Relaxed structures: La3Ir on amorphous HfO2

The learned potential PET-MAD made the oxide and the electrode by melting and quenching. DFT then relaxed the atoms toward forces of 0.1 eV/Å.

A periodic stack of oxide and electrode (Hf42Ir10La29O84), relaxed in r2SCAN:
165
Lattice="10.5 0 0 0 10.5 0 0 0 26.7557" pbc="T T T"
O 6.916 0.712 0.068
Hf 2.777 1.755 0.111
Hf 8.361 5.16 0.101
O 4.046 3.391 0.301
O 1.493 5.778 0.38
Hf 6.266 2.651 0.746
Hf 5.86 6.731 0.726
Hf 5.385 10.084 0.737
O 8.319 3.258 0.909
O 4.011 5.843 0.912
O 1.441 8.272 0.999
O 4.279 8.333 1.022
O 6.882 8.559 1.041
O 9.472 8.038 1.216
O 1.947 0.391 1.347
O 9.822 5.249 1.424
O 4.662 1.375 1.481
Hf 0.14 9.818 1.669
O 2.004 2.899 1.822
Hf 10.415 3.361 1.831
O 7.428 6.021 1.893
Hf 0.578 6.709 2.15
Hf 3.622 4.213 2.249
O 5.625 3.991 2.267
O 10.299 1.395 2.39
O 5.642 9.946 2.725
O 8.712 9.88 2.734
O 7.046 1.939 2.804
Hf 7.905 7.941 2.852
O 2.386 7.228 3.225
Hf 2.011 1.236 3.294
O 0.974 4.776 3.255
Hf 4.129 8.6 3.27
O 5.745 7.384 3.365
Hf 7.242 4.21 3.47
O 9.664 7.092 3.633
O 0.899 9.84 3.639
O 3.668 2.599 3.717
O 9.162 3.338 3.741
Hf 8.677 1.084 3.758
Hf 5.325 1.13 3.881
O 3.425 10.461 3.887
O 3.835 5.175 3.958
O 7.508 5.789 4.639
O 1.021 2.062 4.801
O 6.112 3.408 4.897
O 7.704 8.331 4.855
Hf 0.423 3.898 5.001
O 7.042 0.726 5.107
Hf 2.68 6.425 5.109
O 3.913 8.031 5.3
O 9.475 0.204 5.448
Hf 4.166 3.705 5.529
Hf 6.018 7.099 5.565
O 0.937 7.36 5.628
Hf 0.608 9.423 5.611
Hf 9.158 6.791 5.698
O 4.49 1.542 5.912
O 2.131 4.537 5.88
Hf 4.242 9.987 6.164
O 9.867 5.011 6.304
O 4.635 5.704 6.285
Hf 7.84 9.734 6.412
O 2.156 10.168 6.493
O 5.882 8.857 6.748
O 9.523 8.556 6.8
O 7.5 6.745 6.992
La 6.766 2.303 7.188
La 3.124 1.752 8.18
La 0.484 4.68 8.617
La 5.063 4.92 8.643
La 8.089 7.335 9.306
La 5.602 9.716 9.266
La 9.237 0.336 9.751
Ir 6.406 1.707 9.993
Ir 2.867 4.367 10.032
Ir 9.697 5.884 10.998
La 7.929 3.623 11.234
La 1.194 7.932 11.221
La 4.242 2.434 11.641
La 4.415 6.313 11.838
Ir 9.165 8.966 11.98
La 1.134 4.34 12.36
La 6.952 0.079 12.571
La 7.773 6.371 13.264
Ir 6.013 4.126 13.395
La 0.11 0.462 13.832
Ir 2.504 6.528 13.766
La 0.158 7.205 14.787
La 4.4 1.906 15.034
La 3.561 8.85 15.019
La 7.965 2.745 15.458
La 7.829 9.149 15.465
La 4.748 5.425 15.628
La 1.549 3.863 16.055
Ir 10.464 9.566 16.383
Ir 5.845 0.169 16.687
Ir 10.237 1.847 16.788
Ir 2.782 6.682 17.061
La 2.004 0.493 17.872
La 0.357 7.466 18.423
La 5.082 8.419 18.368
La 5.273 1.852 18.628
La 8.742 0.289 18.694
O 8.972 5.882 18.744
La 9.905 3.741 19.154
La 3.03 4.939 19.4
O 6.936 7.973 19.803
O 2.827 0.925 20.167
O 5.271 10.101 20.329
Hf 8.088 6.377 20.393
O 9.626 1.805 20.737
O 6.468 5.197 20.707
O 9.964 7.412 20.807
O 1.547 3.381 21.065
Hf 1.043 1.299 21.173
O 9.342 4.858 21.35
O 8.492 9.802 21.294
O 4.561 2.814 21.426
Hf 6.586 9.042 21.501
Hf 4.194 0.735 21.627
Hf 0.697 5.947 21.71
O 2.887 5.726 21.957
Hf 6.088 4.022 22.174
O 7.815 7.537 22.298
Hf 8.626 1.089 22.403
O 3.291 9.466 22.483
O 6.626 0.31 22.628
O 7.665 2.918 22.572
Hf 9.774 8.508 22.555
O 0.032 0.011 22.658
O 2.39 1.529 22.748
O 1.226 7.689 22.74
Hf 2.737 3.612 22.774
O 5.333 7.813 22.842
Hf 3.224 7.444 23.174
Hf 9.121 4.394 23.327
O 0.942 4.627 23.38
O 4.577 4.389 23.478
O 9.982 2.501 23.62
O 4.554 1.002 23.677
O 7.212 5.267 23.655
Hf 6.868 7.235 24.153
Hf 2.953 10.463 24.252
O 8.837 8.432 24.42
O 8.351 0.767 24.516
Hf 6.295 0.79 24.703
O 2.772 5.98 24.925
O 2.897 8.528 24.948
O 2.685 3.333 24.969
Hf 10.149 1.45 25.311
O 9.618 4.931 25.284
O 6.413 9.254 25.274
O 1.536 0.83 25.36
O 5.919 2.672 25.404
Hf 1.19 4.68 25.427
Hf 4.629 4.551 25.466
O 5.187 6.64 25.456
O 4.063 0.335 26.009
O 7.657 6.935 26.095
Hf 8.281 9.026 26.276
O 0.435 2.928 26.543
Hf 2.835 7.31 26.628
O 6.34 4.736 26.674
O 9.754 10.409 26.655

A periodic stack of oxide and electrode (Hf42Ir10La29O84), relaxed in r2SCAN:
165
Lattice="10.5 0 0 0 10.5 0 0 0 25.9487" pbc="T T T"
O 5.547 3.91 0
O 4.826 9.481 0.023
Hf 0.968 3.877 0.127
Hf 1.402 0.251 0.288
O 9.697 0.186 0.384
O 7.415 9.188 0.51
Hf 7.66 3.553 0.642
O 7.73 5.584 0.601
Hf 4.641 5.764 0.611
O 9.43 7.496 0.572
O 3.153 7.327 0.713
Hf 1.026 7.226 1.027
O 5.782 1.524 1.164
Hf 3.995 2.849 1.16
Hf 7.647 7.418 1.557
O 5.61 7.256 1.72
O 2.585 9.829 1.653
O 10.085 3.441 1.755
O 2.105 3.363 1.85
Hf 4.293 8.829 1.948
Hf 9.33 1.489 2.086
O 0.804 0.889 2.236
O 4.52 4.683 2.276
O 0.638 5.776 2.514
O 7.561 2.989 2.582
O 0.628 8.258 2.736
O 7.933 0.396 3.066
O 4.242 2.285 3.116
O 8.543 8.226 3.121
O 5.179 10.128 3.13
Hf 6.156 1.478 3.245
Hf 0.833 3.793 3.428
Hf 1.469 9.93 3.482
O 7.877 5.826 3.623
O 3.367 8.336 3.733
O 9.668 2.437 4.043
Hf 10.008 6.876 3.961
Hf 4.34 4.072 4.234
Hf 8.203 3.879 4.486
O 2.479 4.904 4.457
O 6.185 3.186 4.637
O 10.306 10.177 4.579
O 10.086 4.907 4.737
Hf 8.143 9.607 4.681
O 2.764 0.127 4.89
O 4.988 5.915 4.937
Hf 3.044 6.839 5.086
O 6.382 8.581 5.087
O 6.306 0.604 5.165
O 1.315 2.595 5.221
O 1.064 7.258 5.245
Hf 4.636 9.73 5.213
Hf 6.946 6.638 5.32
O 8.833 7.7 5.578
Hf 9.868 1.463 5.947
O 4.017 2.987 5.974
O 7.648 4.988 6.102
O 8.108 2.473 6.171
O 3.916 8.205 6.332
Hf 2.577 1.561 6.412
O 8.704 10.294 6.525
Hf 5.831 2.155 6.575
O 4.423 0.547 6.879
La 1.056 4.71 6.857
O 0.925 0.48 7.061
La 0.39 8.67 7.142
La 8.143 4.052 8.19
La 4.469 6.718 8.164
La 7.533 8.965 8.25
Ir 1.813 6.469 8.951
Ir 5.664 2.925 9.144
La 4.241 0.583 9.44
La 0.498 1.258 9.407
Ir 9.532 9.379 9.944
La 2.71 4.011 10.286
La 9.857 6.269 10.501
La 7.597 1.269 10.893
Ir 9.153 3.546 10.896
La 2.265 8.391 11.033
La 6.218 4.534 11.354
La 5.968 8.585 11.689
La 9.741 9.348 12.757
La 0.179 2.986 13.074
La 3.706 1.243 13.254
Ir 2.796 3.98 13.377
Ir 3.639 8.924 13.677
La 1.433 6.672 13.994
La 8.368 5.863 14.35
La 4.585 6.034 14.277
La 6.267 9.167 15.145
La 8.589 1.234 15.225
Ir 9.597 8.299 15.247
La 1.367 9.74 15.94
La 1.765 3.683 16.174
Ir 9.566 3.813 16.213
Ir 6.428 6.699 16.512
La 6.938 4.134 17.294
La 4.432 1.032 17.379
Ir 7.026 1.263 17.532
La 10.085 6.701 17.598
La 3.825 7.347 17.739
O 1.474 8.422 17.92
La 7.138 8.975 18.845
La 9.815 2.103 18.921
O 3.761 5.375 19.372
O 8.796 7.524 19.461
O 4.3 2.042 19.58
O 0.97 0.449 19.685
Hf 1.859 5.175 19.757
Hf 1.434 8.967 19.834
O 6.738 3.999 19.936
O 1.508 3.189 20.013
Hf 6.298 1.748 20.107
O 5.34 7.655 20.096
O 0.67 6.792 20.217
Hf 5.511 5.665 20.262
O 5.799 10.314 20.316
Hf 2.594 1.429 20.486
O 9.612 3.869 20.572
O 8.28 0.92 20.68
Hf 4.279 9.203 21.006
Hf 9.34 7.139 21.304
O 7.405 6.077 21.399
O 10.296 9.039 21.465
Hf 8.021 4.09 21.742
O 2.362 8.729 21.732
O 2.026 5.056 21.805
O 3.796 0.582 21.939
O 7.777 8.501 21.988
O 6.574 2.643 22.081
Hf 0.533 3.582 22.154
O 4.847 5.639 22.179
Hf 8.732 10.23 22.164
O 1.689 1.913 22.335
O 9.586 5.339 22.648
O 9.339 2.563 22.857
Hf 6.386 6.944 23.046
O 5.028 8.526 22.991
Hf 1.085 8.786 23.268
O 3.915 3.365 23.501
Hf 2.988 5.229 23.549
Hf 3.202 1.409 23.682
O 7.184 4.83 23.682
O 9.975 7.62 23.695
O 10.241 10.367 23.706
Hf 5.877 3.209 23.853
O 2.357 7.191 23.903
O 1.33 4.106 23.978
O 7.871 10.465 24.136
O 5.174 1.189 24.187
O 2.559 9.992 24.285
O 7.663 7.369 24.507
O 4.911 6.511 24.647
Hf 3.876 8.336 24.601
Hf 9.275 1.708 24.73
Hf 9.092 5.846 24.687
O 7.271 2.263 24.992
Hf 9.127 9.014 25.192
O 0.702 1.976 25.336
O 9.312 3.833 25.259
Hf 6.345 0.326 25.59
O 0.829 8.839 25.616
O 0.441 5.789 25.699
O 3.043 4.672 25.814
O 3.074 1.567 25.86

A periodic stack of oxide and electrode (Hf42Ir10La29O84), relaxed in r2SCAN:
165
Lattice="10.5 0 0 0 10.5 0 0 0 25.9555" pbc="T T T"
Hf 4.104 8.761 0.056
Hf 9.23 9.023 0.171
Hf 6.446 6.296 0.444
O 0.202 7.687 0.638
O 2.739 10.321 0.595
O 5.361 10.354 0.803
O 8.029 0.191 0.919
O 2.595 5.02 0.91
O 3.241 2.448 1.092
O 7.999 5.118 1.202
O 7.721 8.017 1.151
O 0.475 1.845 1.258
O 2.662 7.605 1.276
O 0.014 4.538 1.369
O 5.164 7.731 1.489
O 6.367 2.504 1.592
O 5.289 5.239 1.757
O 10.123 9.683 2.004
Hf 1.673 3.414 2.126
Hf 6.673 9.397 2.26
Hf 9.361 1.003 2.398
Hf 3.551 0.629 2.473
Hf 3.745 6.333 2.545
Hf 0.966 8.197 2.621
Hf 5.517 3.608 3.046
Hf 8.927 4.867 2.981
O 9.199 2.891 3.227
O 3.455 4.239 3.22
O 2.193 9.713 3.166
O 7.575 0.455 3.302
O 4.907 9.762 3.268
O 2.168 1.753 3.413
O 9.796 6.591 3.528
O 1.928 6.565 3.558
O 7.064 5.06 3.772
O 4.637 1.929 3.867
O 1.032 3.851 4.05
O 4.791 6.989 4.097
O 7.255 8.625 4.234
O 9.958 0.66 4.407
O 0.285 8.653 4.536
Hf 3.026 3.046 4.967
Hf 5.101 8.921 5.123
Hf 1.392 10.265 5.12
Hf 7.996 0.131 5.244
Hf 10.134 2.681 5.178
Hf 0.951 5.622 5.162
Hf 9.008 7.616 5.179
Hf 5.942 5.745 5.36
O 3.279 9.465 5.589
O 8.125 2.107 5.818
Hf 6.011 2.561 5.812
O 6.074 0.172 5.878
O 1.374 1.755 5.901
O 2.541 4.773 6.085
O 7.658 6.481 6.174
O 8.773 9.219 6.397
O 10.367 6.704 6.478
O 5.085 7.382 6.52
O 4.061 2.275 6.552
O 6.248 4.333 6.846
O 1.076 9.671 7.021
La 2.679 7.869 7.37
La 8.772 4.696 7.465
La 5.355 0.591 8.339
La 3.8 4.086 8.264
La 1.58 0.979 8.495
La 6.288 7.039 8.609
La 9.514 8.586 8.621
Ir 3.901 6.377 9.959
Ir 8.674 5.438 10.249
Ir 6.956 9.298 10.255
Ir 3.937 1.895 10.375
La 3.889 9.128 10.539
La 6.849 2.914 10.641
La 10.487 3.523 10.703
La 1.185 6.635 10.692
Ir 0.951 9.441 10.845
La 9.095 0.219 11.313
La 3.674 4.12 11.841
La 6.882 6.798 11.932
La 2.188 0.56 13.057
La 6.27 10.129 13.349
La 8.471 3.943 13.488
La 10.138 7.803 13.592
La 3.418 7.574 13.727
La 5.085 2.643 14.456
La 9.49 0.991 15.031
La 1.723 4.514 15.017
Ir 8.158 9.047 15.303
Ir 1.206 9.239 15.337
Ir 4.257 10.091 15.327
Ir 4.186 5.46 15.438
La 6.867 6.51 15.723
Ir 7.396 2.897 15.925
La 2.309 0.807 16.86
La 6.488 0.18 17.243
La 3.194 7.65 17.25
La 9.424 3.997 17.54
La 10.012 8.356 17.479
La 5.44 3.871 17.892
O 1.368 7.358 19.115
O 5.488 1.475 19.318
Hf 7.436 6.049 19.302
O 2.147 0.876 19.403
O 3.951 8.702 19.363
O 7.294 8.097 19.549
O 8.124 0.255 19.595
O 10.092 3.016 19.561
O 7.297 4.007 19.717
O 9.417 5.673 19.756
O 3.973 3.808 19.912
Hf 1.99 9.359 19.907
O 10.392 9.607 19.949
O 5.469 6.251 20.023
Hf 9.907 1.192 20.319
Hf 3.682 1.859 20.323
Hf 5.424 8.254 20.575
Hf 0.621 6.447 20.748
Hf 6.86 1.341 20.852
Hf 8.514 9.064 20.923
Hf 8.818 3.791 21.066
Hf 4.094 5.32 21.251
O 2.098 5.224 21.496
O 6.438 9.873 21.503
O 3.312 10.255 21.518
O 1.678 8.075 21.589
O 9.717 7.577 21.699
O 5.057 1.7 21.872
O 2.567 2.449 21.997
O 8.937 0.179 22.093
O 10.271 2.32 22.1
O 4.328 7.451 22.064
O 10.21 4.993 22.253
O 7.595 5.145 22.26
O 7.27 7.76 22.264
O 7.547 2.592 22.506
O 4.861 4.382 22.699
Hf 2.93 8.774 22.916
Hf 1.248 3.699 22.95
Hf 8.792 6.518 23.18
Hf 3.743 1.207 23.303
Hf 9.027 1.504 23.686
Hf 6.555 4.072 23.671
Hf 6.613 9.041 23.673
O 2.102 10.451 23.86
O 4.605 9.809 23.976
O 7.331 0.321 24.296
O 2.292 4.888 24.354
O 8.489 8.237 24.413
O 2.469 2.386 24.511
O 10.401 2.99 24.526
O 5.069 2.269 24.676
O 7.727 5.502 24.723
O 10.278 5.891 24.733
O 2.721 7.744 24.691
O 10.089 0.193 25.028
O 5.749 7.796 25.016
O 7.889 2.83 25.098
O 5.345 4.894 25.227
Hf 3.671 3.811 25.497
Hf 1.407 0.965 25.553
Hf 9.3 4.389 25.688
Hf 1.573 6.407 25.686
Hf 6.501 1.421 25.951
